Relaxed structures from a DFT study of the basal 30° Shockley partial in InN (P63mc)

They can include metastable forms and reference structures, such as a clean host or a free molecule. Learned potentials proposed many of the starting structures, and made any amorphous part.

A clean dipole's atoms and cell (144 In and 144 N atoms), relaxed in r2SCAN:
288
Lattice="18.911 -17.203 0.6996 18.0461 17.203 -0.7964 0 0 7.0954" pbc="T T T"
In 26.472 8.957 -0.401
In 22.384 6.073 -0.259
N 10.044 8.249 -0.331
N 22.38 8.234 -0.303
In 22.397 11.806 -0.287
In 14.248 3.232 -0.166
N 14.193 5.402 -0.237
N 20.348 5.37 -0.206
In 16.247 6.082 -0.2
N 16.229 8.253 -0.217
In 14.178 8.945 -0.245
In 20.333 8.936 -0.237
N 14.195 11.123 -0.224
N 20.354 11.101 -0.22
In 16.261 11.798 -0.191
In 20.422 14.679 -0.164
In 22.534 0.325 -0.06
N 16.303 2.528 -0.138
In 20.388 3.202 -0.147
N 16.317 13.969 -0.117
N 20.507 -0.372 -0.034
N 14.386 -0.333 -0.016
In 16.425 0.359 -0.039
N 22.696 -3.24 0.086
In 14.498 -2.501 0.103
In 20.632 -2.544 0.057
N 26.904 -6.074 0.221
N 10.459 -3.227 0.23
In 26.855 -2.558 0.184
In 10.242 0.334 0.221
In 10.476 -5.391 0.278
N 8.437 -6.09 0.383
In 28.954 -5.37 0.392
N 4.408 -3.233 0.52
N 28.94 -3.154 0.48
In 8.416 -2.597 0.478
In 33.185 -2.544 0.575
N 2.551 -0.36 0.786
N 33.401 -0.377 0.792
In 6.575 0.352 0.805
In 0.523 0.355 0.856
In 31.427 0.389 0.865
N 31.531 2.538 1.09
In 4.836 3.217 1.101
N 6.884 2.485 1.163
In 29.547 3.33 1.296
N 29.541 5.463 1.298
In 6.963 6.035 1.252
N 8.448 -0.546 1.385
N 11.103 5.39 1.44
In 25.438 6.126 1.435
N 25.447 8.281 1.387
In 11.08 8.95 1.448
N 25.491 2.516 1.504
In 11.155 3.225 1.531
N 23.415 5.383 1.519
In 13.157 6.086 1.535
N 19.314 8.239 1.54
N 13.135 8.264 1.525
In 23.377 8.92 1.479
N 23.374 11.07 1.488
N 19.374 2.504 1.629
N 13.224 2.554 1.613
In 17.32 3.215 1.64
In 23.432 3.219 1.581
N 17.274 5.385 1.577
In 19.322 6.071 1.567
In 17.265 8.938 1.557
N 17.288 11.108 1.579
In 13.161 11.805 1.55
In 19.343 11.801 1.561
N 19.412 13.969 1.618
N 23.573 -0.387 1.718
In 19.473 0.334 1.731
In 25.558 0.359 1.672
In 17.37 14.667 1.66
N 19.609 -14.684 1.76
In 17.575 -13.97 1.799
N 19.605 -3.225 1.832
In 17.552 -2.515 1.84
N 17.427 -0.344 1.758
In 13.442 0.394 1.777
N 17.62 -11.806 1.878
N 23.802 -11.819 1.874
In 19.679 -11.117 1.85
N 19.686 -8.948 1.888
In 23.814 -8.287 1.922
In 17.641 -8.242 1.904
N 17.617 -6.075 1.897
N 23.798 -6.103 1.911
In 19.667 -5.397 1.879
N 13.519 -3.211 1.89
In 23.724 -2.562 1.859
N 11.47 -0.342 1.853
In 13.551 -11.065 1.962
N 25.872 -8.978 2.001
N 13.551 -8.913 1.965
N 11.503 -6.08 2.042
In 13.539 -5.37 1.952
In 25.845 -5.408 1.989
N 25.806 -3.217 1.954
In 11.49 -2.501 1.971
In 11.503 -8.233 2.06
N 29.998 -6.057 2.165
In 7.379 -5.507 2.174
N 7.351 -3.393 2.152
N 32.105 -3.215 2.335
In 5.387 -2.55 2.317
In 30.055 -2.535 2.278
N 5.465 -0.393 2.496
N 36.467 -0.369 2.534
N 30.324 -0.357 2.595
In 3.499 0.369 2.605
In 34.447 0.352 2.576
N 8.493 -0.528 2.926
N 3.774 2.522 2.856
In 32.574 3.257 2.867
In 8.026 3.139 2.951
N 8.008 5.329 3.024
In 28.494 0.521 3.069
N 28.502 2.627 3.076
In 28.509 6.141 3.075
N 26.47 5.436 3.207
In 10.053 6.057 3.212
N 10.047 8.245 3.218
In 26.471 8.953 3.167
N 10.101 2.516 3.294
In 26.445 3.291 3.27
N 14.189 5.402 3.32
N 20.349 5.37 3.341
In 16.244 6.081 3.349
In 22.384 6.074 3.298
N 22.38 8.235 3.268
N 16.228 8.253 3.329
In 14.177 8.944 3.303
In 20.332 8.935 3.315
N 14.195 11.122 3.323
N 20.353 11.099 3.335
In 22.397 11.797 3.273
N 16.294 2.528 3.418
N 22.443 2.493 3.358
In 14.236 3.232 3.405
In 20.389 3.203 3.397
In 16.261 11.798 3.353
N 16.317 13.97 3.424
In 20.427 14.671 3.405
In 20.64 -13.969 3.55
N 20.509 -0.372 3.506
N 26.65 -0.367 3.475
In 22.535 0.325 3.482
In 10.35 0.365 3.546
In 16.418 0.359 3.541
N 16.54 -14.687 3.567
N 20.701 -11.805 3.626
N 16.542 -3.205 3.621
N 22.696 -3.24 3.633
In 20.632 -2.544 3.602
N 14.373 -0.328 3.597
N 14.551 -11.79 3.731
In 16.608 -11.096 3.657
In 22.768 -11.139 3.653
N 22.774 -8.964 3.695
N 16.612 -8.933 3.68
In 20.721 -8.268 3.663
In 14.573 -8.219 3.738
N 14.552 -6.058 3.731
N 20.7 -6.094 3.654
In 16.597 -5.372 3.671
In 22.751 -5.418 3.679
N 10.481 -3.245 3.734
In 26.855 -2.558 3.732
In 14.496 -2.497 3.667
N 10.476 -8.914 3.841
In 26.905 -8.27 3.78
N 26.905 -6.076 3.77
In 10.479 -5.402 3.813
In 8.441 -2.592 3.8
In 28.954 -5.37 3.939
N 8.439 -6.095 3.955
N 28.94 -3.154 4.029
N 4.411 -3.246 4.112
In 33.184 -2.544 4.119
In 6.672 0.316 4.135
N 33.4 -0.376 4.332
N 2.548 -0.37 4.395
In 0.522 0.352 4.43
In 31.426 0.389 4.41
N 31.531 2.538 4.637
In 4.87 3.187 4.638
N 6.936 2.424 4.68
In 29.547 3.328 4.843
N 29.54 5.461 4.845
In 6.967 6.037 4.798
N 25.445 8.26 4.936
N 11.096 5.373 4.999
In 25.434 6.112 4.984
In 11.079 8.955 4.996
In 23.403 8.957 5.028
N 23.441 11.123 5.037
N 25.492 2.515 5.052
In 11.118 3.199 5.102
In 23.43 3.209 5.129
N 17.277 5.387 5.124
N 23.414 5.37 5.067
In 13.145 6.088 5.086
In 19.324 6.072 5.114
N 19.309 8.239 5.088
N 13.132 8.266 5.074
In 17.261 8.937 5.105
N 17.279 11.106 5.126
In 13.163 11.806 5.098
In 19.331 11.798 5.109
In 25.556 0.358 5.22
N 13.185 2.521 5.17
N 19.382 2.506 5.175
In 17.33 3.219 5.185
N 19.391 13.963 5.165
In 17.356 14.665 5.207
N 19.604 -14.686 5.312
In 17.572 -13.97 5.35
N 17.459 -0.351 5.301
N 23.569 -0.385 5.266
In 19.492 0.337 5.277
In 13.283 0.353 5.343
N 17.618 -11.806 5.427
N 23.814 -11.844 5.42
In 19.677 -11.116 5.405
N 19.686 -8.948 5.438
N 17.62 -6.075 5.444
In 19.67 -5.399 5.426
N 13.466 -3.187 5.44
N 19.615 -3.228 5.379
In 23.721 -2.561 5.407
In 17.565 -2.519 5.387
N 11.171 -0.341 5.442
In 13.55 -11.066 5.509
N 25.871 -8.977 5.549
N 13.548 -8.914 5.512
In 23.815 -8.281 5.469
In 17.641 -8.242 5.452
N 23.798 -6.099 5.458
In 13.527 -5.356 5.5
In 25.845 -5.406 5.535
N 25.804 -3.216 5.502
In 11.408 -2.518 5.524
In 11.503 -8.226 5.61
N 11.493 -6.069 5.595
N 29.999 -6.053 5.713
In 7.432 -5.363 5.717
N 7.512 -3.157 5.687
In 30.057 -2.535 5.826
N 32.109 -3.214 5.883
In 5.45 -2.52 5.859
N 5.728 -0.358 6.01
N 30.327 -0.357 6.143
N 36.441 -0.373 6.083
In 3.636 0.347 6.141
In 34.431 0.354 6.124
N 3.802 2.505 6.396
In 32.571 3.259 6.415
In 7.988 3.127 6.514
In 28.496 0.521 6.616
N 28.503 2.626 6.624
N 8.001 5.319 6.572
In 28.509 6.139 6.622
In 26.446 3.29 6.819
N 26.47 5.434 6.758
In 10.043 6.063 6.757
N 10.053 2.468 6.872
N 22.442 2.493 6.91
N 26.651 -0.367 7.022
N 16.535 -14.686 7.116
In 20.66 -13.988 7.091
N 20.709 -11.819 7.171
In 16.607 -11.096 7.205
In 22.771 -11.138 7.19
N 22.774 -8.963 7.239
N 16.612 -8.933 7.227
In 20.722 -8.265 7.211
N 20.7 -6.092 7.204
In 16.598 -5.373 7.216
In 22.752 -5.418 7.228
N 16.544 -3.206 7.161
N 14.55 -11.788 7.278
In 26.902 -8.267 7.328
In 14.573 -8.219 7.282
N 14.553 -6.059 7.268
N 10.475 -8.916 7.387

A clean dipole's atoms and cell (142 In and 142 N atoms), relaxed in r2SCAN:
284
Lattice="18.817 -17.2014 0.6602 17.9543 17.2014 -0.8391 0 0 7.0954" pbc="T T T"
In 26.337 8.979 -0.453
N 9.999 8.201 -0.356
N 14.124 5.373 -0.266
N 20.271 5.379 -0.252
In 22.301 6.1 -0.309
N 16.159 8.238 -0.257
N 22.282 8.265 -0.345
In 14.111 8.912 -0.282
In 20.236 8.95 -0.279
N 14.128 11.092 -0.262
N 20.248 11.116 -0.256
In 22.285 11.823 -0.329
N 16.227 2.525 -0.174
In 14.166 3.205 -0.192
In 20.35 3.214 -0.191
In 16.173 6.067 -0.239
In 16.176 11.811 -0.23
N 16.207 13.986 -0.151
In 20.313 14.687 -0.186
N 26.558 -0.398 -0.092
N 20.466 -0.347 -0.082
In 22.496 0.345 -0.109
In 16.323 0.36 -0.066
N 22.627 -3.206 0.046
In 20.559 -2.522 0.014
N 14.268 -0.32 -0.031
In 10.035 0.265 0.021
In 14.425 -2.486 0.07
In 26.739 -2.478 0.132
N 26.758 -6.138 0.171
In 10.406 -5.353 0.242
N 10.39 -3.192 0.17
In 28.795 -5.449 0.286
N 28.774 -3.248 0.349
In 8.396 -2.408 0.338
N 8.381 -6.059 0.373
N 4.392 -3.216 0.549
In 32.986 -2.506 0.48
In 31.109 0.466 0.541
N 33.111 -0.335 0.716
N 2.556 -0.355 0.841
In 6.769 0.256 0.778
In 0.515 0.359 0.879
N 6.886 2.41 1.141
N 31.306 2.521 1.059
In 4.829 3.163 1.086
In 29.321 3.359 1.193
In 6.917 6.019 1.24
N 29.39 5.513 1.258
N 25.327 8.297 1.329
In 25.496 0.479 1.449
N 11.035 5.319 1.417
In 25.334 6.138 1.381
In 11.03 8.919 1.413
In 23.287 8.977 1.427
N 23.304 11.142 1.439
N 25.468 2.601 1.491
In 11.052 3.141 1.501
N 17.202 5.378 1.536
N 23.308 5.41 1.473
In 13.081 6.045 1.502
In 19.243 6.079 1.519
N 13.073 8.229 1.49
N 19.223 8.247 1.495
In 17.177 8.941 1.517
N 17.188 11.113 1.542
In 13.128 11.768 1.513
In 19.235 11.815 1.522
N 13.126 2.518 1.58
N 19.32 2.517 1.58
In 17.261 3.211 1.596
In 23.39 3.259 1.559
N 19.29 13.982 1.585
In 17.251 14.686 1.627
N 19.479 -14.681 1.714
N 17.369 -0.329 1.711
N 23.542 -0.338 1.714
In 13.219 0.358 1.738
In 19.419 0.352 1.689
In 17.447 -13.958 1.753
N 23.682 -11.867 1.826
N 17.519 -11.797 1.839
In 19.575 -11.112 1.81
N 19.591 -8.942 1.846
In 19.581 -5.379 1.839
N 13.423 -3.179 1.85
N 19.538 -3.204 1.79
In 17.486 -2.498 1.798
In 23.646 -2.517 1.824
N 11.159 -0.336 1.805
In 13.473 -11.022 1.947
N 13.484 -8.871 1.936
In 23.683 -8.29 1.874
In 17.553 -8.225 1.867
N 17.536 -6.056 1.858
N 23.674 -6.104 1.864
In 25.715 -5.438 1.92
In 13.465 -5.345 1.916
N 25.713 -3.224 1.913
In 11.385 -2.498 1.936
N 25.734 -8.998 1.95
In 11.437 -8.19 2.027
N 11.428 -6.028 2.012
N 29.858 -6.065 2.083
In 7.386 -5.352 2.145
N 7.436 -3.18 2.114
In 29.858 -2.85 2.13
N 31.937 -3.205 2.257
In 5.396 -2.514 2.322
N 5.651 -0.364 2.539
N 36.233 -0.351 2.457
In 34.204 0.382 2.469
In 3.602 0.351 2.628
N 29.352 -0.133 2.76
N 3.757 2.505 2.845
In 32.367 3.279 2.798
In 7.945 3.128 2.946
N 28.219 -0.152 3.033
N 7.952 5.306 3.01
In 28.369 6.219 3.015
N 26.357 5.443 3.144
In 26.326 9.01 3.094
In 26.604 3.281 3.212
In 9.997 6.023 3.178
In 22.289 6.105 3.245
N 9.996 8.215 3.181
N 22.28 8.269 3.205
In 22.287 11.823 3.218
N 27.065 -0.265 3.293
N 9.988 2.429 3.269
N 22.37 2.524 3.313
N 14.126 5.373 3.277
N 20.259 5.386 3.297
In 16.175 6.067 3.308
N 16.159 8.239 3.29
In 14.11 8.914 3.268
In 20.233 8.95 3.269
N 14.123 11.096 3.291
N 20.248 11.116 3.291
In 16.174 11.81 3.319
N 16.233 2.525 3.374
In 14.17 3.205 3.353
In 20.32 3.222 3.357
N 16.204 13.986 3.391
In 20.313 14.687 3.361
N 16.42 -14.667 3.527
In 20.526 -13.983 3.501
N 14.27 -0.32 3.517
N 20.453 -0.346 3.471
In 16.327 0.36 3.481
In 22.486 0.368 3.458
N 20.588 -11.819 3.583
In 22.651 -11.16 3.6
In 16.521 -11.08 3.621
N 22.659 -8.983 3.643
N 16.534 -8.917 3.642
In 20.618 -8.258 3.62
N 20.605 -6.081 3.613
In 16.522 -5.352 3.631
In 22.648 -5.395 3.635
N 16.472 -3.183 3.575
N 22.62 -3.215 3.592
In 14.426 -2.486 3.618
In 20.558 -2.517 3.562
In 10.031 0.262 3.569
N 14.475 -11.771 3.702
In 26.763 -8.294 3.722
In 14.501 -8.192 3.709
N 26.766 -6.083 3.72
N 14.48 -6.03 3.692
N 10.393 -3.197 3.718
In 26.759 -2.841 3.714
N 10.42 -8.836 3.815
In 10.412 -5.359 3.791
N 8.377 -6.036 3.921
In 28.837 -5.476 3.894
In 8.396 -2.421 3.885
N 28.842 -3.223 3.96
N 4.393 -3.217 4.097
In 32.98 -2.515 4.065
N 33.142 -0.336 4.213
In 6.772 0.254 4.326
N 2.552 -0.355 4.39
In 0.51 0.358 4.421
In 31.204 0.496 4.515
N 31.267 2.618 4.543
In 4.83 3.164 4.632
N 6.886 2.41 4.688
In 29.214 3.318 4.7
N 29.385 5.497 4.756
In 6.918 6.02 4.782
N 25.449 2.522 4.935
In 25.331 6.142 4.906
N 25.325 8.3 4.867
In 11.05 3.143 5.046
N 11.033 5.324 4.96
N 23.312 5.394 5.011
In 13.085 6.035 5.048
N 13.083 8.214 5.038
N 19.222 8.247 5.044
In 11.035 8.881 4.968
In 23.287 8.982 4.975
N 23.304 11.146 4.988
N 13.126 2.521 5.126
N 19.32 2.518 5.14
In 17.261 3.212 5.149
In 23.392 3.236 5.062
N 17.2 5.378 5.085
In 19.241 6.079 5.073
In 17.177 8.94 5.066
N 17.19 11.113 5.089
In 13.103 11.79 5.067
In 19.237 11.813 5.069
N 19.291 13.981 5.132
N 23.58 -0.339 5.199
In 19.413 0.352 5.236
In 17.252 14.677 5.174
N 19.482 -14.683 5.269
In 17.45 -13.96 5.311
N 19.538 -3.205 5.338
In 17.487 -2.499 5.346
N 17.365 -0.33 5.262
In 13.22 0.36 5.285
N 23.683 -11.865 5.373
N 17.519 -11.799 5.393
In 19.575 -11.112 5.36
N 19.593 -8.942 5.395
In 23.679 -8.298 5.421
In 17.555 -8.225 5.415
N 17.536 -6.056 5.406
N 23.661 -6.115 5.415
In 19.582 -5.379 5.385
N 13.423 -3.178 5.397
In 23.645 -2.515 5.362
N 11.16 -0.335 5.352
In 25.587 0.446 5.378
In 13.461 -11.045 5.474
N 25.735 -8.996 5.488
N 13.483 -8.885 5.481
In 25.702 -5.46 5.508
In 13.464 -5.343 5.466
N 25.689 -3.263 5.481
In 11.385 -2.497 5.484
In 11.441 -8.193 5.593
N 29.87 -6.134 5.648
N 11.429 -6.03 5.567
In 7.386 -5.351 5.701
N 7.436 -3.18 5.667
N 31.938 -3.247 5.811
In 29.905 -2.466 5.763
In 5.396 -2.515 5.87
N 30.091 -0.379 6.032
N 36.23 -0.355 6.008
In 34.213 0.369 6.042
N 5.651 -0.365 6.086
In 3.603 0.351 6.174
In 32.322 3.309 6.346
N 3.762 2.505 6.393
N 28.395 2.734 6.546
In 7.944 3.13 6.494
In 28.373 6.13 6.548
N 7.949 5.31 6.558
In 26.412 3.316 6.736
N 26.319 5.476 6.689
In 10 6.013 6.732
N 9.989 2.433 6.817
N 22.422 2.513 6.868
In 20.532 -13.983 7.049
N 16.378 -14.669 7.071
N 20.592 -11.819 7.13
In 22.653 -11.16 7.149
N 16.471 -3.184 7.123
In 16.515 -11.079 7.168
N 22.66 -8.984 7.195
N 16.533 -8.917 7.19
In 20.619 -8.257 7.169
In 14.5 -8.195 7.25
N 20.604 -6.079 7.162
N 14.481 -6.033 7.238
In 16.522 -5.353 7.179
In 22.645 -5.391 7.183
N 14.456 -11.757 7.258
In 26.763 -8.324 7.272
N 10.426 -8.9 7.363
